Relaxed structures from a DFT study of these cases:
- tetrakis(dimethylamido)hafnium adsorbed on a full inhibitor layer of CF3COOH (bound by CF3COOH + NH2* → C2O2F3* + NH3; 3.4 per nm²) on amorphous Si3N4 with 4.3 NH2 and 4.3 NH per nm²
- the reaction N-H* + Hf(NMe2)4 → N-Hf(NMe2)3* + HNMe2 (Hf(NMe2)4 = tetrakis(dimethylamido)hafnium) at a full inhibitor layer of CF3COOH (bound by CF3COOH + NH2* → C2O2F3* + NH3; 3.4 per nm²) on amorphous Si3N4 with 4.3 NH2 and 4.3 NH per nm²
- the reaction [C2F3O2]* + Hf(NMe2)4 → NMe2* + [C2F3O2]Hf(NMe2)3 (Hf(NMe2)4 = tetrakis(dimethylamido)hafnium) at a full inhibitor layer of CF3COOH (bound by CF3COOH + NH2* → C2O2F3* + NH3; 3.4 per nm²) on amorphous Si3N4 with 4.3 NH2 and 4.3 NH per nm²
- tetrakis(dimethylamido)hafnium adsorbed on a full inhibitor layer of CF3COOH (bound by CF3COOH + NH2* → C2O2F3* + NH3; 3.4 per nm²), less one molecule per cell, on amorphous Si3N4 with 4.3 NH2 and 4.3 NH per nm²
- the reaction N-H* + Hf(NMe2)4 → N-Hf(NMe2)3* + HNMe2 (Hf(NMe2)4 = tetrakis(dimethylamido)hafnium) at a full inhibitor layer of CF3COOH (bound by CF3COOH + NH2* → C2O2F3* + NH3; 3.4 per nm²), less one molecule per cell, on amorphous Si3N4 with 4.3 NH2 and 4.3 NH per nm²
- the reaction [C2F3O2]* + Hf(NMe2)4 → NMe2* + [C2F3O2]Hf(NMe2)3 (Hf(NMe2)4 = tetrakis(dimethylamido)hafnium) at a full inhibitor layer of CF3COOH (bound by CF3COOH + NH2* → C2O2F3* + NH3; 3.4 per nm²), less one molecule per cell, on amorphous Si3N4 with 4.3 NH2 and 4.3 NH per nm²

They can include metastable forms and reference structures, such as a clean host or a free molecule. Learned potentials proposed many of the starting structures, and made any amorphous part.

A slab (C14F9H46HfN47O6Si31), relaxed in r2SCAN+rVV10 with the first 39 atoms held:
154
Lattice="10.7284 0 0 0.5929 10.8538 0 0 0 30" pbc="T T F"
H 2.188 4.547 6
H 5.754 2.33 6.18
H 10.494 4.261 6.169
H 3.997 7.335 6.398
H 6.981 8.052 6.418
H 3.483 2.948 6.589
H 6.258 10.457 6.727
H 5.228 4.859 6.786
Si 1.007 4.577 6.898
H 1.956 8.568 7.009
H 10.335 1.802 7.178
N 3.734 6.919 7.282
Si 5.192 1.868 7.478
N 3.711 2.662 7.536
N 8.811 6.255 7.483
H 2.967 10.382 7.474
N 5.474 0.144 7.553
H 8.732 0.884 7.606
H 11.187 8.916 7.608
N 0.959 6.191 7.706
Si 7.428 7.49 7.714
N 8.138 0.096 7.828
Si 4.791 5.75 7.882
Si 2.231 7.385 7.867
N 10.335 8.554 8.019
N 1.193 3.546 8.275
Si 10.277 6.88 8.401
N 3.258 10.443 8.433
Si 10.619 2.415 8.501
N 6.178 6.616 8.522
Si 6.697 0.455 8.707
N 6.376 2.136 8.839
Si 2.889 3.427 8.774
Si 9.291 9.658 8.783
Si 8.696 4.95 8.914
N 7.897 8.588 8.904
N 9.094 3.269 8.985
N 3.942 4.813 9.137
N 2.371 7.853 9.543
Si 2.261 0.797 9.611
N 0.539 1.137 9.56
Si 3.481 9.263 9.634
Si 7.498 3.027 9.85
N 9.801 5.96 9.791
N 7.274 4.74 9.892
N 3.084 2.259 9.989
N 4.976 8.639 10.03
Si 6.637 8.917 10.034
Si 6.419 6.195 10.212
N 7.099 10.528 10.339
N 9.642 10.517 10.315
Si 3.931 5.096 10.828
N 3.416 10.564 10.807
Si 10.524 0.257 10.894
Si 1.952 7.079 11.106
N 7.054 7.579 11.072
N 5.011 6.293 11.244
N 2.298 5.348 11.277
N 7.797 2.469 11.472
Si 10.026 5.755 11.46
Si 8.415 10.342 11.508
Si 3.684 2.445 11.603
N 4.656 3.792 11.592
Si 4.682 7.943 11.635
N 0.959 9.675 11.613
N 10.516 4.119 11.834
N 11.099 7.061 11.754
N 4.747 1.259 12.224
N 3.022 7.992 12.152
N 10.497 1.354 12.265
Si 9.425 2.761 12.309
Si 1.445 4.222 12.29
Si 4.38 10.707 12.252
Si 10.629 8.577 12.444
N 8.946 8.86 12.372
N 2.218 2.697 12.534
H 5.034 4.035 12.505
N 8.731 6.03 12.546
Si 7.935 7.502 12.493
Si 6.456 1.779 12.58
N 5.271 9.274 12.605
N 7.389 0.386 12.885
Si 2.128 9.36 12.857
Si 1.293 1.379 13.164
H 8.504 5.318 13.236
N 2.939 10.83 13.31
H 5.486 9.144 13.584
H 7.945 10.716 13.748
N 6.181 2.815 13.885
N 9.053 3.204 13.924
O 1.38 4.863 13.888
O 7.005 7.622 13.914
N 0.849 8.814 13.881
H 6.836 3.495 14.235
O 3.604 5.115 14.237
H 5.329 2.757 14.423
H 9.807 3.671 14.414
H 8.655 2.508 14.542
C 2.461 5.103 14.607
H 0.928 8.177 14.66
O 0.81 1.7 14.753
C 6.7 6.729 14.842
O 7.024 5.578 14.892
F 4.617 7.716 15.393
H 8.439 9.897 15.432
H 7.874 0.814 15.64
O 2.82 2.261 15.631
H 9.983 10.732 15.619
C 1.673 1.925 15.732
C 5.814 7.389 15.926
C 8.936 10.733 15.962
C 2.079 5.431 16.07
F 1.708 6.728 16.155
F 6.376 8.522 16.369
H 5.674 3.685 16.546
F 1.039 4.691 16.488
F 3.097 5.236 16.889
F 5.62 6.576 16.948
H 8.049 4.363 16.995
C 1.009 1.663 17.101
F 10.498 2.165 17.153
F 0.93 0.334 17.293
H 4.996 2.317 17.445
H 8.805 8.466 17.37
N 8.805 10.589 17.385
C 5.658 3.182 17.523
H 10.393 9.207 17.661
H 5.616 10.722 17.709
N 6.99 2.791 17.944
C 9.314 9.316 17.853
C 7.88 3.937 17.995
F 1.726 2.189 18.087
H 5.2 3.889 18.232
H 8.852 3.659 18.411
H 7.465 4.743 18.621
Hf 7.489 1.011 18.807
C 5.35 10.575 18.762
H 3.811 0.255 18.94
H 9.163 9.208 18.934
H 5.153 9.5 18.898
N 5.814 0.193 19.633
H 10.45 0.001 19.726
N 8.894 1.307 20.235
H 0.258 1.534 20.431
C 10.208 0.758 20.475
H 7.545 2.748 20.971
C 6.083 10.841 21.026
C 8.538 2.335 21.193
H 9.248 3.176 21.177
H 4.568 0.516 21.313
H 5.927 9.775 21.255
H 10.277 0.287 21.467
H 6.298 0.347 21.667
H 8.505 1.947 22.222

A slab (C6F9H22N43O6Si31), relaxed in r2SCAN+rVV10 with the first 39 atoms held:
117
Lattice="10.7284 0 0 0.5929 10.8538 0 0 0 25" pbc="T T F"
H 2.188 4.547 6
H 5.754 2.33 6.18
H 10.494 4.261 6.169
H 3.997 7.335 6.398
H 6.981 8.052 6.418
H 3.483 2.948 6.589
H 6.258 10.457 6.727
H 5.228 4.859 6.786
Si 1.007 4.577 6.898
H 1.956 8.568 7.009
H 10.335 1.802 7.179
N 3.734 6.919 7.282
Si 5.192 1.868 7.478
N 3.711 2.662 7.536
N 8.811 6.255 7.483
H 2.967 10.382 7.474
N 5.474 0.144 7.553
H 8.732 0.884 7.606
H 11.187 8.916 7.608
N 0.959 6.191 7.706
Si 7.428 7.49 7.714
N 8.138 0.096 7.828
Si 4.791 5.75 7.882
Si 2.231 7.385 7.867
N 10.335 8.554 8.019
N 1.193 3.546 8.275
Si 10.277 6.88 8.401
N 3.258 10.443 8.433
Si 10.619 2.415 8.501
N 6.178 6.616 8.522
Si 6.697 0.455 8.707
N 6.376 2.136 8.839
Si 2.889 3.427 8.774
Si 9.291 9.658 8.783
Si 8.696 4.95 8.914
N 7.897 8.588 8.904
N 9.094 3.269 8.985
N 3.942 4.813 9.137
N 2.371 7.853 9.543
Si 2.261 0.797 9.611
N 0.539 1.137 9.557
Si 3.481 9.263 9.636
Si 7.497 3.026 9.85
N 9.801 5.958 9.791
N 7.274 4.74 9.893
N 3.084 2.259 9.989
N 4.977 8.641 10.032
Si 6.639 8.917 10.035
Si 6.418 6.195 10.212
N 7.098 10.53 10.342
N 9.64 10.521 10.316
Si 3.931 5.095 10.826
N 3.415 10.565 10.808
Si 10.524 0.259 10.891
Si 1.954 7.08 11.105
N 7.051 7.579 11.074
N 5.009 6.293 11.243
N 2.298 5.349 11.272
N 7.795 2.463 11.471
Si 10.03 5.756 11.459
Si 8.415 10.348 11.512
Si 3.685 2.444 11.603
N 4.658 3.791 11.588
Si 4.683 7.943 11.636
N 0.961 9.676 11.605
N 10.522 4.121 11.84
N 11.099 7.063 11.751
N 4.748 1.258 12.226
N 3.022 7.993 12.152
N 10.499 1.357 12.26
Si 9.426 2.762 12.307
Si 1.451 4.225 12.293
Si 4.379 10.706 12.254
Si 10.629 8.58 12.436
N 8.945 8.862 12.368
N 2.223 2.699 12.538
H 5.027 4.042 12.502
N 8.733 6.029 12.543
Si 7.936 7.501 12.492
Si 6.455 1.783 12.585
N 5.269 9.271 12.613
N 7.394 0.391 12.9
Si 2.125 9.363 12.854
Si 1.294 1.382 13.165
H 8.516 5.318 13.237
N 2.937 10.833 13.311
H 5.443 9.129 13.6
H 7.923 10.703 13.75
N 6.179 2.821 13.89
N 9.036 3.213 13.914
O 1.407 4.878 13.889
O 7.018 7.618 13.919
N 0.843 8.819 13.875
H 6.81 3.54 14.207
O 3.635 5.171 14.174
H 5.312 2.789 14.405
H 9.793 3.647 14.426
H 8.589 2.533 14.515
C 2.501 5.159 14.572
O 0.781 1.722 14.739
H 0.923 8.184 14.653
O 7.051 5.582 14.92
C 6.747 6.738 14.871
F 4.754 7.851 15.503
C 1.591 2.038 15.738
O 2.742 2.366 15.671
C 2.161 5.55 16.03
C 5.942 7.435 15.993
F 1.88 6.872 16.078
F 6.598 8.519 16.432
F 1.084 4.897 16.487
F 3.181 5.317 16.838
F 10.36 2.507 17.014
F 5.724 6.623 17.009
C 0.834 1.914 17.081
F 0.639 0.615 17.358
F 1.524 2.46 18.071

A slab (C14F9H46HfN47O6Si31), relaxed in r2SCAN+rVV10 with the first 39 atoms held:
154
Lattice="10.7284 0 0 0.5929 10.8538 0 0 0 30" pbc="T T F"
H 2.188 4.547 6
H 5.754 2.33 6.18
H 10.494 4.261 6.169
H 3.997 7.335 6.398
H 6.981 8.052 6.417
H 3.483 2.948 6.589
H 6.258 10.457 6.727
H 5.228 4.859 6.786
Si 1.007 4.577 6.898
H 1.956 8.568 7.009
H 10.335 1.802 7.178
N 3.734 6.919 7.282
Si 5.192 1.868 7.478
N 3.711 2.662 7.536
N 8.811 6.255 7.483
H 2.967 10.382 7.474
N 5.474 0.144 7.553
H 8.732 0.884 7.606
H 11.187 8.916 7.608
N 0.959 6.191 7.706
Si 7.428 7.49 7.714
N 8.138 0.096 7.828
Si 4.791 5.75 7.882
Si 2.231 7.385 7.867
N 10.335 8.554 8.019
N 1.193 3.546 8.275
Si 10.277 6.88 8.401
N 3.258 10.443 8.433
Si 10.619 2.415 8.501
N 6.178 6.616 8.522
Si 6.697 0.455 8.707
N 6.376 2.136 8.839
Si 2.889 3.427 8.774
Si 9.291 9.658 8.783
Si 8.696 4.95 8.914
N 7.897 8.588 8.904
N 9.094 3.269 8.985
N 3.942 4.813 9.137
N 2.371 7.853 9.543
Si 2.266 0.799 9.615
N 0.542 1.151 9.578
Si 3.477 9.264 9.637
N 9.801 5.968 9.783
Si 7.488 3.029 9.87
N 7.274 4.749 9.898
N 3.11 2.259 9.987
N 4.973 8.632 9.987
Si 6.623 8.936 10.003
Si 6.4 6.198 10.207
N 7.087 10.531 10.325
N 9.63 10.523 10.319
Si 3.936 5.084 10.826
N 3.412 10.568 10.813
Si 10.513 0.255 10.897
Si 1.991 7.084 11.103
N 6.968 7.614 11.104
N 4.993 6.292 11.229
N 2.307 5.342 11.269
Si 10.057 5.746 11.435
N 7.78 2.505 11.515
Si 8.4 10.339 11.537
Si 3.706 2.441 11.605
N 4.674 3.798 11.635
Si 4.748 7.96 11.627
N 0.96 9.668 11.596
N 10.517 4.093 11.766
N 0.411 7.037 11.756
N 3.06 8.028 12.128
Si 1.435 4.208 12.243
N 4.735 1.253 12.259
N 10.489 1.351 12.293
Si 9.417 2.766 12.273
N 8.969 8.793 12.308
Si 4.354 10.704 12.275
Si 10.64 8.554 12.409
N 2.22 2.703 12.493
H 5 4.124 12.541
N 8.762 6.005 12.512
Si 7.953 7.465 12.458
Si 6.48 1.636 12.645
N 5.22 9.279 12.675
Si 2.13 9.363 12.84
N 7.332 0.251 12.924
H 6.163 9.509 12.978
H 8.413 5.23 13.065
Si 1.302 1.404 13.152
N 2.906 10.844 13.314
O 1.252 4.856 13.837
N 9.057 3.239 13.895
O 7.02 7.493 13.895
N 0.841 8.817 13.859
O 6.369 5.335 14.011
O 3.36 5.594 14.133
N 6.239 2.461 14.218
H 6.736 3.344 14.308
H 5.255 2.696 14.353
H 9.841 3.674 14.367
C 6.387 6.465 14.42
H 7.842 0.279 14.526
H 8.708 2.494 14.482
C 2.22 5.465 14.483
H 0.907 8.221 14.666
O 0.967 1.869 14.762
H 8.826 8.953 15.205
H 4.707 0.003 15.275
F 4.675 7.793 15.334
H 10.608 10.693 15.271
O 3.029 2.633 15.352
H 7.144 9.45 15.402
N 7.943 0.155 15.578
C 1.899 2.313 15.593
C 5.593 6.889 15.675
C 8.153 9.603 15.772
C 1.729 6.012 15.85
F 0.389 6.066 15.929
C 9.345 0.341 15.974
H 9.596 1.401 16.005
H 3.17 0.102 16.106
H 8.532 4.072 16.107
F 2.197 7.245 16.074
F 5.006 5.854 16.254
C 4.827 10.736 16.261
H 4.904 9.682 16.547
F 6.407 7.459 16.59
Hf 6.609 1.559 16.734
F 2.171 5.227 16.836
H 7.599 5.418 16.752
H 8.204 9.336 16.825
C 1.327 2.378 17.03
C 7.957 4.406 16.971
H 10.085 10.792 16.975
F 0.214 3.137 17.062
N 4.849 0.737 17.253
N 6.871 3.5 17.262
F 0.993 1.143 17.445
H 8.652 4.504 17.821
F 2.201 2.876 17.889
H 5.755 4.951 18.322
C 6.129 3.928 18.437
N 7.517 0.919 18.459
C 4.266 0.546 18.563
H 3.214 0.842 18.592
H 5.261 3.286 18.604
H 7.102 9.924 18.587
H 8.755 2.599 18.742
H 4.901 10.341 18.862
H 8.817 9.854 19.035
C 7.906 10.475 19.074
H 9.513 1.058 19.159
C 8.565 1.618 19.176
H 4.808 1.126 19.311
H 6.756 3.899 19.342
H 7.645 10.579 20.138
H 8.3 1.756 20.235

A slab (C12F9H39HfN46O6Si31), relaxed in r2SCAN+rVV10 with the first 39 atoms held:
144
Lattice="10.7284 0 0 0.5929 10.8538 0 0 0 30" pbc="T T F"
H 2.188 4.547 6
H 5.754 2.33 6.18
H 10.494 4.261 6.169
H 3.997 7.335 6.398
H 6.981 8.052 6.417
H 3.483 2.948 6.589
H 6.258 10.457 6.727
H 5.228 4.859 6.786
Si 1.007 4.577 6.898
H 1.956 8.568 7.009
H 10.335 1.802 7.178
N 3.734 6.919 7.282
Si 5.192 1.868 7.478
N 3.711 2.662 7.536
N 8.811 6.255 7.483
H 2.967 10.382 7.474
N 5.474 0.144 7.553
H 8.732 0.884 7.606
H 11.187 8.916 7.608
N 0.959 6.191 7.706
Si 7.428 7.49 7.714
N 8.138 0.096 7.828
Si 4.791 5.75 7.882
Si 2.231 7.385 7.867
N 10.335 8.554 8.019
N 1.193 3.546 8.275
Si 10.277 6.88 8.401
N 3.258 10.443 8.433
Si 10.619 2.415 8.501
N 6.178 6.616 8.522
Si 6.697 0.455 8.707
N 6.376 2.136 8.839
Si 2.889 3.427 8.774
Si 9.291 9.658 8.783
Si 8.696 4.95 8.914
N 7.897 8.588 8.904
N 9.094 3.269 8.985
N 3.942 4.813 9.137
N 2.371 7.853 9.543
Si 2.25 0.788 9.613
N 0.528 1.141 9.583
Si 3.485 9.256 9.63
Si 7.5 3.036 9.836
N 9.814 5.946 9.785
N 7.269 4.744 9.876
N 3.095 2.245 9.965
N 4.981 8.633 10.025
Si 6.643 8.928 10.04
Si 6.417 6.197 10.205
N 7.095 10.535 10.354
N 9.615 10.516 10.35
Si 3.926 5.094 10.824
N 3.405 10.548 10.803
Si 10.51 0.238 10.912
Si 1.952 7.078 11.098
N 7.05 7.578 11.067
N 5.012 6.284 11.241
N 2.284 5.336 11.25
Si 10.039 5.737 11.446
N 7.794 2.524 11.475
Si 3.677 2.435 11.572
N 4.647 3.791 11.613
Si 4.693 7.934 11.633
N 0.956 9.651 11.604
Si 8.391 10.355 11.603
N 10.49 4.088 11.85
N 11.104 7.044 11.757
N 3.031 7.989 12.132
N 4.734 1.244 12.161
Si 4.386 10.686 12.233
N 10.51 1.33 12.317
Si 9.409 2.71 12.3
Si 1.435 4.205 12.263
N 8.943 8.83 12.401
Si 6.448 1.715 12.503
N 2.202 2.685 12.465
H 4.931 4.077 12.545
N 8.727 6.006 12.494
Si 7.934 7.479 12.48
Si 10.628 8.56 12.457
N 5.277 9.26 12.605
Si 2.14 9.354 12.836
N 7.343 0.373 12.968
Si 1.33 1.382 13.175
H 8.557 5.374 13.26
N 2.944 10.827 13.296
H 5.584 9.167 13.566
O 1.369 4.879 13.841
O 6.937 7.401 13.887
N 0.886 8.799 13.863
N 6.152 2.609 13.966
N 9.015 2.771 14.008
O 3.509 5.576 14.077
H 6.588 3.479 14.233
H 5.194 2.618 14.3
H 8.548 3.593 14.376
H 9.876 2.696 14.547
C 2.374 5.464 14.457
H 4.508 0.596 14.652
O 7.198 5.288 14.672
C 6.746 6.408 14.723
H 0.943 8.259 14.708
O 1.087 1.832 14.829
O 3.134 2.771 15.114
Hf 7.614 0.934 15.176
H 9.777 8.301 15.368
H 8.1 8.86 15.437
C 2.129 2.278 15.542
C 4.611 0.151 15.639
H 4.663 10.049 15.636
F 5.117 7.854 15.693
C 1.926 6.014 15.837
F 0.598 6.194 15.902
C 5.89 6.799 15.946
C 9.082 8.968 15.894
N 9.482 10.356 15.868
N 5.99 0.02 16.016
F 2.511 7.188 16.087
H 4.082 0.798 16.346
F 5.131 5.786 16.343
H 0.823 10.147 16.26
H 9.722 3.121 16.432
N 7.731 2.441 16.612
C 10.643 10.594 16.686
H 10.223 0.811 16.79
H 8.542 4.396 16.783
F 2.273 5.154 16.8
H 9.014 8.601 16.93
C 8.802 3.339 16.971
F 6.727 7.106 16.951
C 1.977 2.097 17.081
H 5.677 2.263 17.081
H 6.349 3.88 17.305
F 1.907 0.799 17.399
C 6.565 2.806 17.402
C 6.66 10.417 17.397
F 0.884 2.704 17.55
H 6.209 9.425 17.518
F 3.034 2.617 17.695
H 10.513 10.183 17.7
H 7.693 10.375 17.739
H 9.051 3.266 18.041
H 5.522 0.247 18.064
H 6.718 2.608 18.474

A slab (C6F9H22N43O6Si31), relaxed in r2SCAN+rVV10 with the first 39 atoms held:
117
Lattice="10.7284 0 0 0.5929 10.8538 0 0 0 25" pbc="T T F"
H 2.188 4.547 6
H 5.754 2.33 6.18
H 10.494 4.261 6.169
H 3.997 7.335 6.398
H 6.981 8.052 6.418
H 3.483 2.948 6.589
H 6.258 10.457 6.727
H 5.228 4.859 6.786
Si 1.007 4.577 6.898
H 1.956 8.568 7.009
H 10.335 1.802 7.179
N 3.734 6.919 7.282
Si 5.192 1.868 7.478
N 3.711 2.662 7.536
N 8.811 6.255 7.483
H 2.967 10.382 7.474
N 5.474 0.144 7.553
H 8.732 0.884 7.606
H 11.187 8.916 7.608
N 0.959 6.191 7.706
Si 7.428 7.49 7.714
N 8.138 0.096 7.828
Si 4.791 5.75 7.882
Si 2.231 7.385 7.867
N 10.335 8.554 8.019
N 1.193 3.546 8.275
Si 10.277 6.88 8.401
N 3.258 10.443 8.433
Si 10.619 2.415 8.501
N 6.178 6.616 8.522
Si 6.697 0.455 8.707
N 6.376 2.136 8.839
Si 2.889 3.427 8.774
Si 9.291 9.658 8.783
Si 8.696 4.95 8.914
N 7.897 8.588 8.904
N 9.094 3.269 8.985
N 3.942 4.813 9.137
N 2.371 7.853 9.543
Si 2.261 0.797 9.612
N 0.54 1.139 9.561
Si 3.481 9.264 9.635
Si 7.498 3.026 9.85
N 9.8 5.959 9.791
N 7.274 4.739 9.893
N 3.086 2.259 9.988
N 4.977 8.641 10.03
Si 6.638 8.917 10.036
Si 6.418 6.195 10.212
N 7.099 10.529 10.341
N 9.641 10.522 10.315
Si 3.93 5.096 10.826
N 3.414 10.564 10.808
Si 10.525 0.258 10.894
Si 1.951 7.081 11.104
N 7.052 7.578 11.074
N 5.009 6.294 11.242
N 2.297 5.349 11.269
N 7.793 2.462 11.471
Si 10.028 5.754 11.459
Si 8.416 10.346 11.51
Si 3.687 2.444 11.602
N 4.655 3.794 11.596
Si 4.681 7.943 11.635
N 0.962 9.671 11.604
N 10.518 4.115 11.829
N 11.098 7.062 11.752
N 4.748 1.255 12.22
N 3.02 7.993 12.151
N 10.499 1.354 12.269
Si 9.424 2.761 12.307
Si 1.447 4.22 12.282
Si 4.379 10.704 12.254
Si 10.627 8.579 12.436
N 8.946 8.861 12.365
N 2.224 2.7 12.533
H 5.024 4.046 12.51
N 8.734 6.029 12.545
Si 7.937 7.501 12.493
Si 6.454 1.778 12.584
N 5.269 9.269 12.612
N 7.395 0.388 12.898
Si 2.125 9.363 12.855
Si 1.298 1.383 13.166
H 8.507 5.309 13.226
N 2.936 10.831 13.311
H 5.451 9.13 13.598
H 7.928 10.702 13.749
N 6.172 2.8 13.899
N 9.031 3.224 13.91
O 1.375 4.902 13.864
O 7.037 7.635 13.931
N 0.839 8.827 13.875
H 6.778 3.542 14.207
O 3.572 5.358 14.178
H 5.302 2.753 14.408
H 9.791 3.647 14.427
H 8.563 2.556 14.509
C 2.419 5.365 14.52
O 0.821 1.769 14.741
H 0.888 8.246 14.696
O 6.917 5.551 14.816
C 6.705 6.729 14.838
O 2.868 2.241 15.597
F 5.095 8.312 15.609
C 1.685 2.081 15.7
C 2.015 5.958 15.892
F 0.69 6.125 16.013
C 6.009 7.417 16.035
F 2.592 7.157 16.054
F 5.411 6.537 16.817
F 6.925 8.086 16.751
F 10.754 3.247 16.916
F 2.429 5.155 16.873
C 0.924 2.248 17.034
F 0.257 1.129 17.339
F 1.749 2.538 18.028

A slab (C14F9H46HfN47O6Si31), relaxed in r2SCAN+rVV10 with the first 39 atoms held:
154
Lattice="10.7284 0 0 0.5929 10.8538 0 0 0 30" pbc="T T F"
H 2.188 4.547 6
H 5.754 2.33 6.18
H 10.494 4.261 6.169
H 3.997 7.335 6.398
H 6.981 8.052 6.418
H 3.483 2.948 6.589
H 6.258 10.457 6.727
H 5.228 4.859 6.786
Si 1.007 4.577 6.898
H 1.956 8.568 7.009
H 10.335 1.802 7.178
N 3.734 6.919 7.282
Si 5.192 1.868 7.478
N 3.711 2.662 7.536
N 8.811 6.255 7.483
H 2.967 10.382 7.474
N 5.474 0.144 7.553
H 8.732 0.884 7.606
H 11.187 8.916 7.608
N 0.959 6.191 7.706
Si 7.428 7.49 7.714
N 8.138 0.096 7.828
Si 4.791 5.75 7.882
Si 2.231 7.385 7.867
N 10.335 8.554 8.019
N 1.193 3.546 8.275
Si 10.277 6.88 8.401
N 3.258 10.443 8.433
Si 10.619 2.415 8.501
N 6.178 6.616 8.522
Si 6.697 0.455 8.707
N 6.376 2.136 8.839
Si 2.889 3.427 8.774
Si 9.291 9.658 8.783
Si 8.696 4.95 8.914
N 7.897 8.588 8.904
N 9.094 3.269 8.985
N 3.942 4.813 9.137
N 2.371 7.853 9.543
Si 2.255 0.796 9.614
N 0.534 1.139 9.563
Si 3.482 9.263 9.631
Si 7.497 3.027 9.845
N 9.801 5.959 9.793
N 7.274 4.739 9.891
N 3.073 2.263 9.997
N 4.978 8.636 10.022
Si 6.638 8.916 10.034
Si 6.421 6.193 10.209
N 7.099 10.528 10.342
N 9.641 10.518 10.32
Si 3.931 5.095 10.825
N 3.416 10.561 10.801
Si 10.521 0.27 10.906
Si 1.955 7.079 11.107
N 7.062 7.574 11.064
N 5.013 6.292 11.243
N 2.302 5.349 11.281
N 7.79 2.465 11.466
Si 10.033 5.757 11.462
Si 8.416 10.34 11.513
Si 3.672 2.446 11.613
N 4.659 3.788 11.589
Si 4.68 7.944 11.626
N 0.959 9.683 11.616
N 10.531 4.124 11.841
N 11.101 7.064 11.756
N 4.744 1.258 12.222
N 3.024 7.992 12.151
Si 4.374 10.705 12.246
N 10.489 1.365 12.273
Si 9.423 2.769 12.302
Si 1.454 4.224 12.309
Si 10.635 8.58 12.445
N 8.946 8.858 12.383
H 5 4.066 12.504
N 8.732 6.025 12.548
Si 7.935 7.494 12.487
Si 6.449 1.777 12.562
N 2.233 2.705 12.576
N 5.281 9.274 12.588
Si 2.138 9.374 12.85
N 7.386 0.388 12.896
Si 1.273 1.401 13.249
H 8.545 5.29 13.231
N 2.955 10.828 13.308
H 5.452 9.141 13.576
H 7.881 10.691 13.737
N 6.202 2.788 13.906
N 9.008 3.271 13.893
O 1.417 4.918 13.901
O 6.991 7.635 13.903
N 0.863 8.82 13.88
H 6.717 3.637 14.083
O 3.656 5.095 14.174
H 5.291 2.816 14.337
H 8.402 2.662 14.429
H 9.846 3.437 14.445
C 2.52 5.128 14.578
H 0.963 8.171 14.645
H 9.737 0.738 14.826
O 6.672 5.574 14.789
C 6.568 6.767 14.799
N 0.835 1.791 14.862
H 2.727 2.624 15.281
H 9.079 7.755 15.36
C 10.536 0.988 15.525
H 10.537 6.77 15.464
F 4.764 8.147 15.472
H 8.973 5.984 15.584
C 1.958 2.02 15.77
H 0.219 0.046 15.911
C 9.523 6.884 15.863
C 5.866 7.528 15.95
H 2.429 1.076 16.079
C 2.259 5.473 16.064
F 2.27 6.817 16.209
H 7.733 3.561 16.32
H 10.12 1.548 16.369
F 1.085 5.023 16.512
F 6.671 8.477 16.454
H 1.616 2.537 16.669
F 3.222 4.97 16.83
F 5.501 6.717 16.926
H 9.32 3.839 17.076
C 8.273 3.572 17.275
N 9.522 7.054 17.292
H 9.757 9.162 17.323
H 0.55 8.244 17.377
H 5.695 4.131 17.542
H 8.283 2.553 17.685
C 10.234 8.251 17.713
N 7.658 4.511 18.198
C 6.276 4.174 18.472
Hf 8.854 5.976 18.847
H 10.249 8.336 18.808
O 0.498 3.358 18.891
H 6.193 3.194 18.963
H 5.817 4.923 19.118
H 7.702 9.004 19.096
C 0.681 4.376 19.517
F 2.505 5.906 19.56
F 2.994 3.803 19.732
O 10.546 5.296 19.819
C 7.33 8.523 20.002
H 6.234 8.592 19.992
C 2.089 4.725 20.061
N 7.765 7.146 20.054
H 7.689 9.095 20.868
H 7.641 5.4 21.233
C 7.297 6.445 21.237
H 6.2 6.421 21.288
F 2.073 4.835 21.4
H 7.673 6.904 22.161
